Relaxed structures: Pm-3m TaIr3(110) on P63/mmc BN(0001)

4 cells of TaIr3(110) on 15 of BN(0001), with [001] along [11-20]; the film is strained by −1.4% and −3.4% in the plane and +1.7% along its normal. The learned potential PET-MAD placed the film on the substrate, for up to three pairs of terminations. DFT then relaxed up to 6 Å on each side of the interface, with the rest of the substrate held and the rest of the film rigid, and the same atoms of each slab alone.

The interface (90 B, 60 Ir, 90 N and 20 Ta atoms), relaxed in r2SCAN+rVV10:
260
Lattice="-7.5069 0 0 3.7534 -10.8352 0 0 0 44.8" pbc="T T F"
N -2.486 -10.113 6.668
N 0.016 -10.113 6.668
N 2.519 -10.113 6.668
B -3.737 -9.39 6.668
B -1.235 -9.39 6.668
B 1.268 -9.39 6.668
N -3.737 -7.946 6.668
N -1.235 -7.946 6.668
N 1.268 -7.946 6.668
B -4.988 -7.223 6.668
B -2.486 -7.223 6.668
B 0.017 -7.223 6.668
N -4.988 -5.779 6.668
N -2.486 -5.779 6.668
N 0.016 -5.779 6.668
B -3.737 -5.056 6.668
B -1.235 -5.056 6.668
B 1.268 -5.056 6.668
N -6.239 -3.611 6.668
N -3.737 -3.611 6.668
N -1.235 -3.611 6.668
B -4.988 -2.889 6.668
B -2.486 -2.889 6.668
B 0.017 -2.889 6.668
N -4.988 -1.444 6.668
N -2.486 -1.444 6.668
N 0.016 -1.444 6.668
B -6.239 -0.722 6.668
B -3.737 -0.722 6.668
B -1.234 -0.722 6.668
B -2.512 -10.122 9.991
B -0.01 -10.122 9.991
B 2.493 -10.122 9.991
N -3.763 -9.4 9.991
N -1.261 -9.4 9.991
N 1.241 -9.4 9.991
B -3.763 -7.955 9.991
B -1.261 -7.955 9.991
B 1.242 -7.955 9.991
N -2.512 -7.233 9.991
N -0.01 -7.233 9.991
N 2.493 -7.233 9.991
B -5.014 -5.788 9.991
B -2.512 -5.788 9.991
B -0.01 -5.788 9.991
N -3.763 -5.066 9.991
N -1.261 -5.066 9.991
N 1.241 -5.066 9.991
B -3.763 -3.621 9.991
B -1.261 -3.621 9.991
B 1.242 -3.621 9.991
N -5.014 -2.898 9.991
N -2.512 -2.898 9.991
N -0.01 -2.898 9.991
B -5.014 -1.454 9.991
B -2.512 -1.454 9.991
B -0.01 -1.454 9.991
N -6.266 -0.732 9.991
N -3.763 -0.732 9.991
N -1.261 -0.732 9.991
N -2.502 -10.113 13.36
N 0 -10.113 13.36
N 2.502 -10.113 13.36
B -3.753 -9.39 13.36
B -1.251 -9.39 13.36
B 1.251 -9.39 13.36
N -3.753 -7.946 13.36
N -1.251 -7.946 13.36
N 1.251 -7.946 13.36
B -2.502 -7.223 13.36
B 0 -7.223 13.36
B 2.502 -7.223 13.36
N -5.005 -5.779 13.36
N -2.502 -5.779 13.36
N 0 -5.779 13.36
B -3.753 -5.056 13.36
B -1.251 -5.056 13.36
B 1.251 -5.056 13.36
N -3.753 -3.612 13.36
N -1.251 -3.612 13.36
N 1.251 -3.612 13.36
B -5.005 -2.889 13.36
B -2.502 -2.889 13.36
B 0 -2.889 13.36
N -5.005 -1.445 13.36
N -2.502 -1.445 13.36
N 0 -1.445 13.36
B -6.256 -0.722 13.36
B -3.753 -0.722 13.36
B -1.251 -0.722 13.36
B -2.502 -10.113 16.596
B 0 -10.113 16.596
B 2.502 -10.113 16.596
N -3.753 -9.39 16.596
N -1.251 -9.39 16.596
N 1.251 -9.39 16.596
B -3.753 -7.946 16.596
B -1.251 -7.946 16.596
B 1.251 -7.946 16.596
N -2.502 -7.223 16.596
N 0 -7.223 16.596
N 2.502 -7.223 16.596
B -5.005 -5.779 16.596
B -2.502 -5.779 16.596
B 0 -5.779 16.596
N -3.753 -5.056 16.596
N -1.251 -5.056 16.596
N 1.251 -5.056 16.596
B -3.753 -3.612 16.596
B -1.251 -3.612 16.596
B 1.251 -3.612 16.596
N -5.005 -2.889 16.596
N -2.502 -2.889 16.596
N 0 -2.889 16.596
B -5.005 -1.445 16.596
B -2.502 -1.445 16.596
B 0 -1.445 16.596
N -6.256 -0.722 16.596
N -3.753 -0.722 16.596
N -1.251 -0.722 16.596
N -3.747 -3.609 19.849
B -4.998 -2.886 19.846
B -2.496 -2.887 19.846
B 0.007 -2.886 19.849
N -4.998 -1.44 19.846
N -2.496 -1.441 19.845
N 0.006 -1.44 19.847
N -2.496 -10.109 19.912
N 0.006 -10.108 19.914
N 2.508 -10.108 19.912
B -3.747 -9.387 19.936
B -1.245 -9.386 19.934
B 1.257 -9.386 19.934
N -4.999 -5.775 19.936
N -2.496 -5.775 19.936
N 0.006 -5.775 19.945
B -3.747 -5.052 19.906
B -1.245 -5.052 19.908
B 1.257 -5.052 19.908
N -6.249 -3.609 19.853
N -1.244 -3.609 19.853
B -6.249 -0.718 19.866
B -3.747 -0.718 19.866
B -1.245 -0.718 19.866
N -3.746 -7.941 19.965
N -1.245 -7.942 19.973
N 1.258 -7.942 19.973
B -4.998 -7.219 19.961
B -2.495 -7.219 19.961
B 0.006 -7.22 19.972
N -5 -2.913 22.925
N -2.508 -2.913 22.924
N 0 -2.916 22.938
B -3.753 -3.634 23.014
B -5.001 -1.47 22.986
B -2.505 -1.469 22.985
B 0 -1.476 22.97
N -6.258 -0.753 23.026
N -1.248 -0.752 23.022
N -3.753 -0.744 23.038
B -1.249 -3.613 23.098
B 1.249 -3.613 23.101
N -3.753 -9.4 23.213
N -3.753 -5.07 23.209
B -2.517 -10.157 23.274
B 2.517 -10.156 23.274
N -1.251 -5.047 23.348
N 1.251 -5.047 23.348
B 0.001 -10.182 23.376
N 0 -7.239 23.448
B -4.995 -5.774 23.43
B -2.512 -5.775 23.424
B 0.001 -5.799 23.406
N -1.259 -9.458 23.511
N 1.26 -9.457 23.508
B -3.754 -7.982 23.468
N -2.505 -7.233 23.541
N 2.506 -7.233 23.542
B -1.24 -7.977 23.671
B 1.24 -7.977 23.667
Ir -1.811 -9.903 25.784
Ir 1.832 -9.908 25.785
Ir -1.929 -7.22 25.794
Ir 1.927 -7.22 25.794
Ir -5.641 -4.505 25.791
Ir -1.844 -4.503 25.795
Ir -5.614 -1.813 25.824
Ir -1.894 -1.816 25.826
Ta -3.749 -8.584 27.045
Ta 0.008 -3.14 27.038
Ta 0.006 -8.551 27.09
Ir 0.007 -5.869 27.137
Ta -3.751 -3.149 27.055
Ir 0.005 -0.435 27.117
Ir -3.748 -5.837 27.171
Ir -3.748 -0.445 27.165
Ir -1.878 -9.918 28.513
Ir 1.879 -9.917 28.516
Ir -1.871 -7.22 28.507
Ir 1.892 -7.218 28.51
Ir -5.635 -4.498 28.516
Ir -1.871 -4.495 28.511
Ir -5.624 -1.791 28.525
Ir -1.864 -1.793 28.522
Ir -3.748 -8.567 29.901
Ir 0.003 -8.568 29.896
Ta -3.747 -5.853 29.875
Ta 0.004 -5.866 29.868
Ir -3.749 -3.148 29.903
Ir 0.005 -3.148 29.904
Ta -3.748 -0.437 29.878
Ta 0.004 -0.434 29.872
Ir -1.872 -9.92 31.289
Ir 1.882 -9.92 31.289
Ir -1.872 -7.212 31.289
Ir 1.882 -7.212 31.289
Ir -5.625 -4.503 31.289
Ir -1.872 -4.503 31.289
Ir -5.625 -1.794 31.289
Ir -1.872 -1.794 31.289
Ta -3.749 -8.566 32.686
Ta 0.005 -8.566 32.686
Ir -3.748 -5.857 32.686
Ir 0.005 -5.857 32.686
Ta -3.749 -3.148 32.686
Ta 0.005 -3.148 32.686
Ir -3.749 -0.44 32.686
Ir 0.005 -0.44 32.686
Ir -1.872 -9.918 34.084
Ir 1.882 -9.918 34.084
Ir -1.872 -7.215 34.081
Ir 1.882 -7.215 34.081
Ir -5.625 -4.5 34.084
Ir -1.872 -4.5 34.084
Ir -5.625 -1.798 34.081
Ir -1.872 -1.798 34.081
Ir -3.749 -8.567 35.499
Ir 0.004 -8.567 35.499
Ta -3.749 -5.857 35.495
Ta 0.005 -5.857 35.495
Ir -3.749 -3.149 35.499
Ir 0.004 -3.149 35.499
Ta -3.749 -0.44 35.495
Ta 0.005 -0.44 35.495
Ir -1.872 -9.905 36.922
Ir 1.881 -9.905 36.922
Ir -1.871 -7.229 36.92
Ir 1.882 -7.229 36.92
Ir -5.625 -4.488 36.922
Ir -1.872 -4.488 36.922
Ir -5.625 -1.811 36.92
Ir -1.871 -1.811 36.92
Ta -3.747 -8.563 38.152
Ta 0.007 -8.563 38.152
Ir -3.748 -5.861 38.168
Ir 0.006 -5.861 38.168
Ta -3.747 -3.146 38.152
Ta 0.007 -3.146 38.152
Ir -3.748 -0.443 38.168
Ir 0.006 -0.443 38.168

The strained slab of Pm-3m TaIr3(110) alone (60 Ir and 20 Ta atoms), relaxed in r2SCAN+rVV10:
80
Lattice="-7.5069 0 0 3.7534 -10.8352 0 0 0 25.6" pbc="T T F"
Ir -1.872 -9.906 6.62
Ir 1.881 -9.906 6.62
Ir -1.879 -7.236 6.62
Ir 1.875 -7.236 6.62
Ir -5.626 -4.489 6.62
Ir -1.872 -4.489 6.62
Ir -5.632 -1.818 6.62
Ir -1.879 -1.818 6.62
Ta -3.752 -8.571 7.848
Ta 0.001 -8.571 7.848
Ta -3.752 -3.153 7.848
Ta 0.001 -3.153 7.848
Ir -3.752 -5.862 7.938
Ir 0.001 -5.862 7.938
Ir -3.752 -0.445 7.938
Ir 0.001 -0.445 7.938
Ir -1.88 -9.927 9.331
Ir 1.874 -9.927 9.331
Ir -1.871 -7.215 9.33
Ir 1.883 -7.215 9.33
Ir -5.633 -4.509 9.331
Ir -1.88 -4.509 9.331
Ir -5.624 -1.798 9.33
Ir -1.871 -1.798 9.331
Ir -3.752 -8.571 10.713
Ir 0.001 -8.571 10.712
Ta -3.752 -5.862 10.685
Ta 0.001 -5.862 10.685
Ir -3.752 -3.154 10.713
Ir 0.001 -3.154 10.713
Ta -3.752 -0.445 10.686
Ta 0.001 -0.445 10.686
Ir -1.875 -9.926 12.09
Ir 1.878 -9.926 12.09
Ir -1.875 -7.217 12.09
Ir 1.878 -7.217 12.09
Ir -5.629 -4.508 12.09
Ir -1.876 -4.508 12.09
Ir -5.629 -1.799 12.09
Ir -1.875 -1.799 12.09
Ta -3.752 -8.571 13.487
Ta 0.001 -8.571 13.487
Ir -3.752 -5.863 13.487
Ir 0.001 -5.863 13.487
Ta -3.752 -3.154 13.487
Ta 0.001 -3.154 13.487
Ir -3.752 -0.445 13.487
Ir 0.001 -0.445 13.487
Ir -1.876 -9.924 14.885
Ir 1.878 -9.924 14.885
Ir -1.876 -7.221 14.882
Ir 1.878 -7.221 14.882
Ir -5.629 -4.506 14.885
Ir -1.876 -4.506 14.885
Ir -5.629 -1.803 14.882
Ir -1.876 -1.803 14.882
Ir -3.753 -8.572 16.3
Ir 0.001 -8.572 16.3
Ta -3.753 -5.862 16.296
Ta 0.001 -5.862 16.296
Ir -3.753 -3.155 16.3
Ir 0.001 -3.155 16.3
Ta -3.753 -0.445 16.296
Ta 0.001 -0.445 16.296
Ir -1.876 -9.911 17.723
Ir 1.878 -9.911 17.723
Ir -1.875 -7.234 17.722
Ir 1.878 -7.234 17.722
Ir -5.629 -4.493 17.723
Ir -1.876 -4.493 17.723
Ir -5.629 -1.817 17.722
Ir -1.875 -1.817 17.722
Ta -3.751 -8.569 18.953
Ta 0.003 -8.569 18.953
Ir -3.752 -5.866 18.969
Ir 0.002 -5.866 18.969
Ta -3.751 -3.151 18.953
Ta 0.003 -3.151 18.953
Ir -3.752 -0.449 18.969
Ir 0.002 -0.449 18.969

The interface (90 B, 60 Ir, 90 N and 20 Ta atoms), relaxed in r2SCAN+rVV10:
260
Lattice="-7.5069 0 0 3.7534 -10.8352 0 0 0 44.8" pbc="T T F"
N -2.486 -10.113 6.602
N 0.016 -10.113 6.602
N 2.519 -10.113 6.602
B -3.737 -9.39 6.602
B -1.235 -9.39 6.602
B 1.268 -9.39 6.602
N -3.737 -7.946 6.602
N -1.235 -7.946 6.602
N 1.268 -7.946 6.602
B -4.988 -7.223 6.602
B -2.486 -7.223 6.602
B 0.017 -7.223 6.602
N -4.988 -5.779 6.602
N -2.486 -5.779 6.602
N 0.016 -5.779 6.602
B -3.737 -5.056 6.602
B -1.235 -5.056 6.602
B 1.268 -5.056 6.602
N -6.239 -3.611 6.602
N -3.737 -3.611 6.602
N -1.235 -3.611 6.602
B -4.988 -2.889 6.602
B -2.486 -2.889 6.602
B 0.017 -2.889 6.602
N -4.988 -1.444 6.602
N -2.486 -1.444 6.602
N 0.016 -1.444 6.602
B -6.239 -0.722 6.602
B -3.737 -0.722 6.602
B -1.234 -0.722 6.602
B -2.512 -10.122 9.925
B -0.01 -10.122 9.925
B 2.493 -10.122 9.925
N -3.763 -9.4 9.925
N -1.261 -9.4 9.925
N 1.241 -9.4 9.925
B -3.763 -7.955 9.925
B -1.261 -7.955 9.925
B 1.242 -7.955 9.925
N -2.512 -7.233 9.925
N -0.01 -7.233 9.925
N 2.493 -7.233 9.925
B -5.014 -5.788 9.925
B -2.512 -5.788 9.925
B -0.01 -5.788 9.925
N -3.763 -5.066 9.925
N -1.261 -5.066 9.925
N 1.241 -5.066 9.925
B -3.763 -3.621 9.925
B -1.261 -3.621 9.925
B 1.242 -3.621 9.925
N -5.014 -2.898 9.925
N -2.512 -2.898 9.925
N -0.01 -2.898 9.925
B -5.014 -1.454 9.925
B -2.512 -1.454 9.925
B -0.01 -1.454 9.925
N -6.266 -0.732 9.925
N -3.763 -0.732 9.925
N -1.261 -0.732 9.925
N -2.502 -10.113 13.294
N 0 -10.113 13.294
N 2.502 -10.113 13.294
B -3.753 -9.39 13.294
B -1.251 -9.39 13.294
B 1.251 -9.39 13.294
N -3.753 -7.946 13.294
N -1.251 -7.946 13.294
N 1.251 -7.946 13.294
B -2.502 -7.223 13.294
B 0 -7.223 13.294
B 2.502 -7.223 13.294
N -5.005 -5.779 13.294
N -2.502 -5.779 13.294
N 0 -5.779 13.294
B -3.753 -5.056 13.294
B -1.251 -5.056 13.294
B 1.251 -5.056 13.294
N -3.753 -3.612 13.294
N -1.251 -3.612 13.294
N 1.251 -3.612 13.294
B -5.005 -2.889 13.294
B -2.502 -2.889 13.294
B 0 -2.889 13.294
N -5.005 -1.445 13.294
N -2.502 -1.445 13.294
N 0 -1.445 13.294
B -6.256 -0.722 13.294
B -3.753 -0.722 13.294
B -1.251 -0.722 13.294
B -2.502 -10.113 16.529
B 0 -10.113 16.529
B 2.502 -10.113 16.529
N -3.753 -9.39 16.529
N -1.251 -9.39 16.529
N 1.251 -9.39 16.529
B -3.753 -7.946 16.529
B -1.251 -7.946 16.529
B 1.251 -7.946 16.529
N -2.502 -7.223 16.529
N 0 -7.223 16.529
N 2.502 -7.223 16.529
B -5.005 -5.779 16.529
B -2.502 -5.779 16.529
B 0 -5.779 16.529
N -3.753 -5.056 16.529
N -1.251 -5.056 16.529
N 1.251 -5.056 16.529
B -3.753 -3.612 16.529
B -1.251 -3.612 16.529
B 1.251 -3.612 16.529
N -5.005 -2.889 16.529
N -2.502 -2.889 16.529
N 0 -2.889 16.529
B -5.005 -1.445 16.529
B -2.502 -1.445 16.529
B 0 -1.445 16.529
N -6.256 -0.722 16.529
N -3.753 -0.722 16.529
N -1.251 -0.722 16.529
N -0.009 -10.107 19.749
N -2.509 -10.102 19.754
N 2.492 -10.102 19.754
B -3.762 -9.382 19.773
B -1.258 -9.379 19.769
B 1.241 -9.38 19.769
N -3.759 -7.938 19.818
N -1.259 -7.934 19.81
N 1.248 -7.936 19.81
B -2.51 -7.211 19.837
B -0.005 -7.216 19.833
B 2.498 -7.212 19.838
B -5.01 -2.878 19.833
B -2.511 -2.878 19.833
B -0.007 -2.882 19.832
N -5.013 -1.434 19.774
N -2.506 -1.435 19.774
N -0.006 -1.439 19.774
B -6.264 -0.712 19.763
B -3.759 -0.716 19.763
B -1.255 -0.712 19.763
N -5.014 -5.768 19.884
N -2.508 -5.768 19.884
N -0.008 -5.773 19.875
B -3.761 -5.049 19.893
B -1.257 -5.046 19.881
B 1.242 -5.046 19.882
N -3.761 -3.603 19.873
N -1.261 -3.6 19.864
N 1.247 -3.601 19.865
B -0.009 -10.147 22.813
N -1.264 -9.429 22.835
N 1.24 -9.42 22.836
B -2.519 -10.154 22.873
B 2.494 -10.147 22.874
N -3.763 -9.423 22.919
N -6.277 -0.767 22.855
N -3.769 -0.758 22.865
N -1.266 -0.76 22.853
B -5.017 -1.456 23.037
B -2.522 -1.458 23.034
B -0.02 -1.479 22.959
B -1.262 -8.01 23.099
B 1.231 -8.003 23.099
N -0.018 -7.267 23.146
N -0.019 -2.912 23.191
B -3.767 -8.039 23.309
B -0.015 -5.814 23.285
N 1.228 -5.092 23.346
B -1.26 -3.649 23.345
B 1.222 -3.647 23.344
N -1.259 -5.094 23.359
N -5.027 -2.876 23.392
N -2.518 -2.878 23.389
N -2.497 -7.333 23.507
N 2.47 -7.329 23.503
N -3.769 -5.087 23.508
B -3.773 -3.654 23.458
B -5.036 -5.816 23.719
B -2.502 -5.818 23.746
Ir -5.615 -5.04 25.847
Ir -1.837 -5.047 25.846
Ir 1.908 -10.452 25.899
Ir -1.866 -10.446 25.895
Ta -1.891 -7.724 25.872
Ta 1.927 -7.729 25.871
Ta -5.599 -2.32 25.882
Ta -1.866 -2.334 25.886
Ir -3.731 -0.981 27.047
Ir -3.734 -9.074 27.091
Ir 0.02 -9.069 27.056
Ir -3.735 -6.373 27.11
Ir 0.032 -6.392 27.106
Ir -3.739 -3.674 27.094
Ir 0.025 -3.674 27.12
Ir 0.022 -0.984 27.096
Ta -1.847 -10.446 28.58
Ta 1.889 -10.446 28.584
Ir -1.848 -7.738 28.566
Ir 1.892 -7.742 28.568
Ta -5.615 -5.031 28.587
Ta -1.85 -5.029 28.574
Ir -5.605 -2.316 28.562
Ir -1.86 -2.317 28.557
Ir -3.731 -9.095 29.963
Ir 0.022 -9.09 29.98
Ir -3.733 -6.391 29.972
Ir 0.02 -6.388 29.976
Ir -3.73 -3.67 29.972
Ir 0.022 -3.671 29.976
Ir -3.733 -0.971 29.978
Ir 0.02 -0.971 29.971
Ir -1.856 -10.448 31.374
Ir 1.898 -10.448 31.374
Ta -1.856 -7.739 31.374
Ta 1.898 -7.739 31.374
Ir -5.609 -5.031 31.374
Ir -1.856 -5.031 31.374
Ta -5.609 -2.322 31.374
Ta -1.856 -2.322 31.374
Ir -3.732 -9.094 32.771
Ir 0.021 -9.094 32.771
Ir -3.732 -6.385 32.771
Ir 0.021 -6.385 32.771
Ir -3.732 -3.676 32.771
Ir 0.021 -3.676 32.771
Ir -3.732 -0.967 32.771
Ir 0.021 -0.967 32.771
Ta -1.856 -10.447 34.179
Ta 1.897 -10.447 34.179
Ir -1.856 -7.739 34.157
Ir 1.898 -7.739 34.157
Ta -5.61 -5.03 34.179
Ta -1.856 -5.03 34.179
Ir -5.609 -2.321 34.157
Ir -1.856 -2.321 34.157
Ir -3.732 -9.093 35.539
Ir 0.021 -9.093 35.539
Ir -3.731 -6.387 35.54
Ir 0.022 -6.387 35.54
Ir -3.732 -3.676 35.539
Ir 0.021 -3.676 35.539
Ir -3.731 -0.97 35.54
Ir 0.022 -0.97 35.54
Ir -1.852 -10.447 36.905
Ir 1.901 -10.447 36.905
Ir -5.606 -5.029 36.905
Ir -1.852 -5.029 36.905
Ta -1.855 -7.738 37.016
Ta 1.898 -7.738 37.016
Ta -5.609 -2.321 37.016
Ta -1.855 -2.321 37.016
Ir -3.73 -9.084 38.231
Ir 0.024 -9.084 38.231
Ir -3.732 -6.391 38.229
Ir 0.022 -6.391 38.229
Ir -3.73 -3.666 38.231
Ir 0.024 -3.666 38.231
Ir -3.732 -0.974 38.229
Ir 0.022 -0.974 38.229

The strained slab of Pm-3m TaIr3(110) alone (60 Ir and 20 Ta atoms), relaxed in r2SCAN+rVV10:
80
Lattice="-7.5069 0 0 3.7534 -10.8352 0 0 0 25.6" pbc="T T F"
Ir -1.867 -10.411 6.598
Ir 1.886 -10.411 6.598
Ir -5.621 -4.993 6.598
Ir -1.867 -4.993 6.598
Ta -1.867 -7.702 6.668
Ta 1.886 -7.702 6.668
Ta -5.621 -2.285 6.668
Ta -1.867 -2.285 6.668
Ir -3.744 -9.055 7.826
Ir 0.009 -9.055 7.826
Ir -3.743 -6.349 7.825
Ir 0.01 -6.349 7.825
Ir -3.744 -3.638 7.826
Ir 0.009 -3.638 7.826
Ir -3.743 -0.931 7.825
Ir 0.01 -0.931 7.825
Ta -1.867 -10.411 9.326
Ta 1.886 -10.411 9.326
Ir -1.867 -7.702 9.276
Ir 1.886 -7.702 9.276
Ta -5.621 -4.993 9.326
Ta -1.867 -4.993 9.326
Ir -5.621 -2.284 9.276
Ir -1.867 -2.284 9.276
Ir -3.743 -9.051 10.71
Ir 0.01 -9.051 10.71
Ir -3.744 -6.353 10.71
Ir 0.009 -6.353 10.71
Ir -3.743 -3.633 10.71
Ir 0.01 -3.633 10.71
Ir -3.744 -0.936 10.71
Ir 0.009 -0.936 10.71
Ir -1.867 -10.411 12.113
Ir 1.886 -10.411 12.113
Ta -1.867 -7.702 12.113
Ta 1.886 -7.702 12.113
Ir -5.621 -4.993 12.113
Ir -1.867 -4.993 12.113
Ta -5.621 -2.284 12.113
Ta -1.867 -2.284 12.113
Ir -3.744 -9.056 13.51
Ir 0.01 -9.056 13.51
Ir -3.744 -6.348 13.51
Ir 0.01 -6.348 13.51
Ir -3.744 -3.639 13.51
Ir 0.01 -3.639 13.51
Ir -3.744 -0.93 13.51
Ir 0.01 -0.93 13.51
Ta -1.868 -10.41 14.918
Ta 1.886 -10.41 14.918
Ir -1.867 -7.701 14.896
Ir 1.886 -7.701 14.896
Ta -5.621 -4.992 14.918
Ta -1.868 -4.992 14.918
Ir -5.621 -2.284 14.896
Ir -1.867 -2.284 14.896
Ir -3.744 -9.056 16.277
Ir 0.01 -9.056 16.277
Ir -3.742 -6.35 16.278
Ir 0.011 -6.35 16.278
Ir -3.744 -3.638 16.277
Ir 0.01 -3.638 16.277
Ir -3.742 -0.932 16.278
Ir 0.011 -0.932 16.278
Ir -1.864 -10.409 17.644
Ir 1.89 -10.409 17.644
Ir -5.617 -4.992 17.644
Ir -1.864 -4.992 17.644
Ta -1.867 -7.701 17.755
Ta 1.886 -7.701 17.755
Ta -5.62 -2.283 17.755
Ta -1.867 -2.283 17.755
Ir -3.741 -9.046 18.97
Ir 0.012 -9.046 18.97
Ir -3.743 -6.354 18.968
Ir 0.01 -6.354 18.968
Ir -3.741 -3.629 18.97
Ir 0.012 -3.629 18.97
Ir -3.743 -0.936 18.968
Ir 0.01 -0.936 18.968
